Relaxed structures: P4/mmm TiAlN2(001) [rock salt (100)] on P63/mmc RhTe(10-10)

8 cells of TiAlN2(001) on 3 of RhTe(10-10), with [100] along [0001]; the film is strained by +2.8% and −2.6% in the plane and +0.2% along its normal. The learned potential PET-MAD placed the film on the substrate, for up to three pairs of terminations. DFT then relaxed up to 6 Å on each side of the interface, with the rest of the substrate held and the rest of the film rigid, and the same atoms of each slab alone.

The interface (24 Al, 48 N, 24 Rh, 24 Te and 24 Ti atoms), relaxed in r2SCAN+rVV10:
144
Lattice="0 5.6933 0 -12.0173 0 0 0 0 40.32" pbc="T T F"
Te -8.014 1.421 7.423
Te -4.009 1.421 7.423
Te -0.003 1.421 7.423
Rh -10.019 0.047 8.663
Rh -6.013 0.047 8.663
Rh -2.007 0.047 8.663
Rh -10.013 2.793 8.66
Rh -6.007 2.793 8.66
Rh -2.002 2.793 8.66
Te -8.015 4.268 9.619
Te -4.009 4.268 9.619
Te -0.003 4.268 9.619
Te -10.015 1.423 10.885
Te -6.009 1.423 10.885
Te -2.003 1.423 10.885
Rh -8.011 2.849 11.97
Rh -4.005 2.849 11.97
Rh 0 2.849 11.97
Rh -8.012 5.69 11.969
Rh -4.006 5.69 11.969
Rh -0.001 5.69 11.969
Te -10.014 4.27 13.146
Te -6.009 4.27 13.146
Te -2.003 4.27 13.146
Te -8.011 1.423 14.303
Te -4.006 1.423 14.303
Te 0 1.423 14.303
Rh -2.002 2.868 15.419
Rh -2.003 5.69 15.425
Rh -9.988 0.008 15.475
Rh -6.035 0.008 15.475
Rh -9.986 2.857 15.47
Rh -6.037 2.856 15.47
Te -12 4.282 16.506
Te -4.023 4.282 16.506
Te -8.011 4.279 16.672
Te -2.002 1.458 17.681
Te -9.968 1.459 17.834
Te -6.053 1.459 17.835
Rh -3.975 0.034 18.687
Rh -0.029 0.034 18.687
Rh -3.98 2.879 18.713
Rh -0.023 2.879 18.713
Rh -8.01 2.944 19.815
Te -2.002 4.311 19.847
Rh -8.01 0.121 19.885
Te -10.255 4.334 19.981
Te -5.765 4.334 19.982
Ti -8.009 2.925 22.131
Ti -8.009 0.082 22.162
Ti -11.007 0.067 22.419
Ti -5.011 0.067 22.419
Ti -11.005 2.951 22.416
Ti -5.012 2.951 22.416
Ti -2 0.071 22.472
N -3.505 1.508 22.517
N -0.495 1.508 22.517
Ti -2 2.942 22.469
N -9.522 1.51 22.559
N -6.496 1.51 22.559
N -3.523 4.356 22.623
N -0.477 4.356 22.623
N -9.444 4.351 22.684
N -6.574 4.351 22.684
Al -9.46 1.512 24.508
Al -6.558 1.512 24.508
Al -3.527 1.511 24.532
Al -0.473 1.511 24.532
N -11.011 0.097 24.58
N -5.006 0.097 24.58
N -2 0.097 24.573
N -11.012 2.923 24.583
N -5.005 2.923 24.583
N -2 2.924 24.574
Al -9.439 4.355 24.563
Al -6.579 4.355 24.563
Al -3.538 4.356 24.567
Al -0.463 4.356 24.567
N -8.009 0.111 24.659
N -8.009 2.909 24.663
Ti -2 0.096 26.642
Ti -2 2.926 26.642
Ti -11.013 0.096 26.658
Ti -8.009 0.097 26.684
Ti -5.005 0.096 26.658
N -9.514 1.511 26.719
N -6.504 1.511 26.719
N -3.504 1.511 26.689
N -0.497 1.511 26.689
Ti -11.013 2.926 26.659
Ti -8.009 2.924 26.684
Ti -5.005 2.926 26.659
N -9.511 4.357 26.696
N -6.507 4.357 26.696
N -3.505 4.358 26.678
N -0.496 4.358 26.678
N -11.013 0.088 28.769
N -8.009 0.088 28.769
N -5.005 0.088 28.769
N -2 0.088 28.769
Al -9.511 1.511 28.769
Al -6.507 1.511 28.769
Al -3.503 1.511 28.769
Al -0.498 1.511 28.769
N -11.013 2.934 28.769
N -8.009 2.934 28.769
N -5.005 2.934 28.769
N -2 2.934 28.769
Al -9.511 4.358 28.769
Al -6.507 4.358 28.769
Al -3.503 4.358 28.769
Al -0.498 4.358 28.769
N -9.512 1.511 30.844
N -6.508 1.511 30.844
N -3.503 1.511 30.844
N -0.499 1.511 30.844
N -9.512 4.357 30.844
N -6.508 4.357 30.844
N -3.503 4.357 30.844
N -0.499 4.357 30.844
Ti -11.014 0.088 30.85
Ti -8.009 0.088 30.85
Ti -5.005 0.088 30.85
Ti -2.001 0.088 30.85
Ti -11.014 2.934 30.85
Ti -8.009 2.934 30.85
Ti -5.005 2.934 30.85
Ti -2.001 2.934 30.85
Al -9.511 1.513 32.919
Al -6.506 1.513 32.919
Al -3.502 1.513 32.919
Al -0.498 1.513 32.919
Al -9.511 4.359 32.919
Al -6.506 4.359 32.919
Al -3.502 4.359 32.919
Al -0.498 4.359 32.919
N -11.018 0.088 33.005
N -8.014 0.088 33.005
N -5.01 0.088 33.005
N -2.005 0.088 33.005
N -11.018 2.935 33.005
N -8.014 2.935 33.005
N -5.01 2.935 33.005
N -2.005 2.935 33.005

The strained slab of P4/mmm TiAlN2(001) [rock salt (100)] alone (24 Al, 48 N and 24 Ti atoms), relaxed in r2SCAN+rVV10:
96
Lattice="0 5.6933 0 -12.0173 0 0 0 0 24" pbc="T T F"
N -9.509 1.556 6.745
N -6.505 1.556 6.745
N -3.501 1.556 6.745
N -0.496 1.556 6.745
N -9.509 4.403 6.745
N -6.505 4.403 6.745
N -3.501 4.403 6.745
N -0.496 4.403 6.745
Ti -11.012 0.132 6.791
Ti -8.007 0.132 6.791
Ti -5.003 0.132 6.791
Ti -1.999 0.132 6.791
Ti -11.012 2.979 6.791
Ti -8.007 2.979 6.791
Ti -5.003 2.979 6.791
Ti -1.998 2.979 6.791
N -11.011 0.133 8.807
N -8.007 0.133 8.808
N -5.003 0.133 8.808
N -1.998 0.133 8.808
Al -9.509 1.556 8.817
Al -6.505 1.556 8.817
Al -3.5 1.556 8.817
Al -0.496 1.556 8.817
N -11.011 2.979 8.807
N -8.007 2.979 8.808
N -5.003 2.979 8.808
N -1.998 2.979 8.808
Al -9.509 4.403 8.817
Al -6.505 4.403 8.817
Al -3.5 4.403 8.817
Al -0.496 4.403 8.817
Ti -11.011 0.133 10.903
Ti -8.007 0.133 10.903
Ti -5.002 0.133 10.903
Ti -1.998 0.133 10.903
N -9.509 1.556 10.895
N -6.504 1.556 10.895
N -3.5 1.556 10.894
N -0.496 1.556 10.895
Ti -11.011 2.979 10.903
Ti -8.007 2.979 10.903
Ti -5.002 2.979 10.903
Ti -1.998 2.979 10.903
N -9.509 4.402 10.895
N -6.504 4.402 10.895
N -3.5 4.402 10.895
N -0.496 4.402 10.895
N -11.01 0.132 12.987
N -8.006 0.132 12.987
N -5.002 0.132 12.987
N -1.997 0.132 12.987
Al -9.508 1.556 12.987
Al -6.504 1.556 12.987
Al -3.499 1.556 12.987
Al -0.495 1.556 12.987
N -11.01 2.979 12.987
N -8.006 2.979 12.987
N -5.002 2.979 12.987
N -1.997 2.979 12.987
Al -9.508 4.402 12.987
Al -6.504 4.402 12.987
Al -3.499 4.402 12.987
Al -0.495 4.402 12.987
Ti -11.011 0.132 15.069
Ti -8.007 0.132 15.069
Ti -5.002 0.132 15.069
Ti -1.998 0.132 15.069
N -9.509 1.555 15.062
N -6.505 1.555 15.062
N -3.5 1.555 15.062
N -0.496 1.555 15.062
Ti -11.011 2.979 15.069
Ti -8.007 2.979 15.069
Ti -5.002 2.979 15.069
Ti -1.998 2.979 15.069
N -9.509 4.402 15.062
N -6.505 4.402 15.062
N -3.5 4.402 15.062
N -0.496 4.402 15.062
Al -9.508 1.558 17.137
Al -6.503 1.558 17.137
Al -3.499 1.558 17.137
Al -0.495 1.558 17.137
Al -9.508 4.404 17.137
Al -6.503 4.404 17.137
Al -3.499 4.404 17.137
Al -0.495 4.404 17.137
N -11.015 0.133 17.223
N -8.011 0.133 17.223
N -5.007 0.133 17.223
N -2.002 0.133 17.223
N -11.015 2.98 17.223
N -8.011 2.98 17.223
N -5.007 2.98 17.223
N -2.002 2.98 17.223

The interface (24 Al, 48 N, 24 Rh, 24 Te and 24 Ti atoms), relaxed in r2SCAN+rVV10:
144
Lattice="0 5.6933 0 -12.0173 0 0 0 0 40.32" pbc="T T F"
Te -8.014 1.421 7.266
Te -4.009 1.421 7.266
Te -0.003 1.421 7.266
Rh -10.019 0.047 8.506
Rh -6.013 0.047 8.506
Rh -2.007 0.047 8.506
Rh -10.013 2.793 8.503
Rh -6.007 2.793 8.503
Rh -2.002 2.793 8.503
Te -8.015 4.268 9.462
Te -4.009 4.268 9.462
Te -0.003 4.268 9.462
Te -10.015 1.423 10.728
Te -6.009 1.423 10.728
Te -2.003 1.423 10.728
Rh -8.011 2.849 11.813
Rh -4.005 2.849 11.813
Rh 0 2.849 11.813
Rh -8.012 5.69 11.812
Rh -4.006 5.69 11.812
Rh -0.001 5.69 11.812
Te -10.014 4.27 12.989
Te -6.009 4.27 12.989
Te -2.003 4.27 12.989
Te -8.011 1.423 14.146
Te -4.006 1.423 14.146
Te 0 1.423 14.146
Rh -10.029 0.002 15.294
Rh -1.988 0.003 15.295
Rh -10.029 2.844 15.295
Rh -1.988 2.844 15.295
Rh -6.008 2.854 15.286
Rh -6.009 5.685 15.285
Te -8.03 4.27 16.38
Te -3.987 4.27 16.38
Te 0 4.269 16.453
Te -6.008 1.422 17.577
Te -10.072 1.422 17.66
Te -1.944 1.422 17.66
Rh -8.025 0.005 18.579
Rh -3.991 0.005 18.578
Rh -8.025 2.84 18.578
Rh -3.991 2.84 18.578
Rh 0.001 2.87 18.715
Rh 0 5.668 18.715
Te -6.008 4.269 19.729
Te -9.866 4.269 19.826
Te -2.149 4.269 19.825
Al -9.031 4.266 22.482
Al -6.005 4.266 22.472
Al -2.98 4.266 22.482
N -10.542 0.017 22.714
N -7.527 0.013 22.663
N -4.484 0.013 22.663
N -1.469 0.017 22.714
Al -12.014 1.42 22.709
Al -9.009 1.42 22.712
Al -6.006 1.42 22.703
Al -3.002 1.42 22.712
N -10.542 2.823 22.714
N -7.527 2.826 22.663
N -4.485 2.826 22.663
N -1.469 2.823 22.714
Al -12.014 4.266 22.731
Ti -7.509 2.867 24.741
Ti -4.502 2.867 24.741
Ti -7.509 5.665 24.741
Ti -4.502 5.665 24.741
N -12.014 1.42 24.834
N -9.004 1.42 24.796
N -6.006 1.42 24.774
N -3.007 1.42 24.796
Ti -10.497 2.852 24.774
Ti -1.514 2.852 24.774
N -12.014 4.266 24.809
N -9.009 4.266 24.819
N -6.006 4.266 24.796
N -3.003 4.266 24.819
Ti -10.497 5.681 24.774
Ti -1.514 5.681 24.774
N -4.508 0 26.883
Al -12.014 1.42 26.865
Al -9 1.42 26.867
Al -6.006 1.42 26.852
Al -3.011 1.42 26.867
N -10.509 2.843 26.893
N -7.504 2.84 26.883
N -4.508 2.84 26.883
N -1.502 2.843 26.893
Al -12.014 4.266 26.875
Al -9.003 4.266 26.876
Al -6.005 4.266 26.867
Al -3.008 4.266 26.876
N -10.509 5.69 26.893
N -7.504 5.693 26.883
N -1.502 5.69 26.893
N -12.014 1.42 28.976
N -9.01 1.42 28.976
N -6.006 1.42 28.976
N -3.001 1.42 28.976
Ti -10.512 2.843 28.976
Ti -7.508 2.843 28.976
Ti -4.503 2.843 28.976
Ti -1.499 2.843 28.976
N -12.014 4.266 28.976
N -9.01 4.266 28.976
N -6.006 4.266 28.976
N -3.001 4.266 28.976
Ti -10.512 5.69 28.976
Ti -7.508 5.69 28.976
Ti -4.503 5.69 28.976
Ti -1.499 5.69 28.976
Al -12.013 1.42 31.053
Al -9.009 1.42 31.053
Al -6.005 1.42 31.053
Al -3 1.42 31.053
N -10.514 2.844 31.052
N -7.51 2.844 31.052
N -4.505 2.844 31.052
N -1.501 2.844 31.052
Al -12.013 4.267 31.053
Al -9.009 4.267 31.053
Al -6.005 4.267 31.053
Al -3 4.267 31.053
N -10.514 5.69 31.052
N -7.51 5.69 31.052
N -4.505 5.69 31.052
N -1.501 5.69 31.052
N -9.015 1.419 33.105
N -6.011 1.419 33.105
N -3.006 1.419 33.105
N -0.002 1.419 33.105
Ti -10.518 2.841 33.057
Ti -7.513 2.841 33.057
Ti -4.509 2.841 33.057
Ti -1.505 2.841 33.057
N -9.015 4.265 33.105
N -6.011 4.265 33.105
N -3.006 4.265 33.105
N -0.002 4.265 33.105
Ti -10.518 5.688 33.057
Ti -7.513 5.688 33.057
Ti -4.509 5.688 33.057
Ti -1.505 5.688 33.057

The strained slab of P4/mmm TiAlN2(001) [rock salt (100)] alone (24 Al, 48 N and 24 Ti atoms), relaxed in r2SCAN+rVV10:
96
Lattice="0 5.6933 0 -12.0173 0 0 0 0 24" pbc="T T F"
N -10.511 2.842 6.747
N -7.506 2.842 6.747
N -4.502 2.842 6.747
N -1.498 2.842 6.747
N -10.511 5.689 6.747
N -7.507 5.689 6.747
N -4.502 5.688 6.747
N -1.498 5.689 6.747
Al -12.013 1.419 6.854
Al -9.008 1.419 6.854
Al -6.004 1.419 6.854
Al -3 1.419 6.854
Al -12.012 4.265 6.854
Al -9.008 4.265 6.854
Al -6.004 4.265 6.854
Al -3 4.265 6.854
N -12.012 1.419 8.901
N -9.008 1.419 8.901
N -6.004 1.419 8.902
N -2.999 1.419 8.902
Ti -10.51 2.842 8.905
Ti -7.506 2.842 8.905
Ti -4.502 2.842 8.905
Ti -1.497 2.842 8.905
N -12.012 4.265 8.901
N -9.008 4.265 8.902
N -6.004 4.265 8.901
N -2.999 4.265 8.901
Ti -10.51 5.689 8.905
Ti -7.506 5.689 8.905
Ti -4.502 5.689 8.905
Ti -1.497 5.689 8.905
Al -12.012 1.419 10.998
Al -9.008 1.419 10.999
Al -6.003 1.419 10.999
Al -2.999 1.419 10.999
N -10.51 2.842 11.003
N -7.506 2.842 11.003
N -4.501 2.842 11.003
N -1.497 2.842 11.003
Al -12.012 4.265 10.999
Al -9.008 4.265 10.999
Al -6.004 4.265 10.999
Al -2.999 4.265 10.999
N -10.51 5.688 11.003
N -7.506 5.689 11.003
N -4.501 5.688 11.003
N -1.497 5.689 11.003
N -12.012 1.418 13.092
N -9.008 1.418 13.092
N -6.003 1.418 13.092
N -2.999 1.418 13.092
Ti -10.51 2.842 13.092
Ti -7.506 2.842 13.092
Ti -4.501 2.842 13.092
Ti -1.497 2.842 13.092
N -12.012 4.265 13.092
N -9.008 4.265 13.092
N -6.003 4.265 13.092
N -2.999 4.265 13.092
Ti -10.51 5.688 13.092
Ti -7.506 5.688 13.092
Ti -4.501 5.688 13.092
Ti -1.497 5.688 13.092
Al -12.011 1.419 15.169
Al -9.007 1.419 15.169
Al -6.003 1.419 15.169
Al -2.998 1.419 15.169
N -10.512 2.842 15.168
N -7.507 2.842 15.168
N -4.503 2.842 15.168
N -1.499 2.842 15.168
Al -12.011 4.265 15.169
Al -9.007 4.265 15.169
Al -6.003 4.265 15.169
Al -2.998 4.265 15.169
N -10.512 5.689 15.168
N -7.507 5.689 15.168
N -4.503 5.689 15.168
N -1.499 5.689 15.168
N -9.013 1.417 17.221
N -6.009 1.417 17.221
N -3.004 1.417 17.221
N 0 1.417 17.221
Ti -10.515 2.84 17.173
Ti -7.511 2.84 17.173
Ti -4.507 2.84 17.173
Ti -1.502 2.84 17.173
N -9.013 4.264 17.221
N -6.009 4.264 17.221
N -3.004 4.264 17.221
N 0 4.264 17.221
Ti -10.515 5.686 17.173
Ti -7.511 5.686 17.173
Ti -4.507 5.686 17.173
Ti -1.502 5.686 17.173
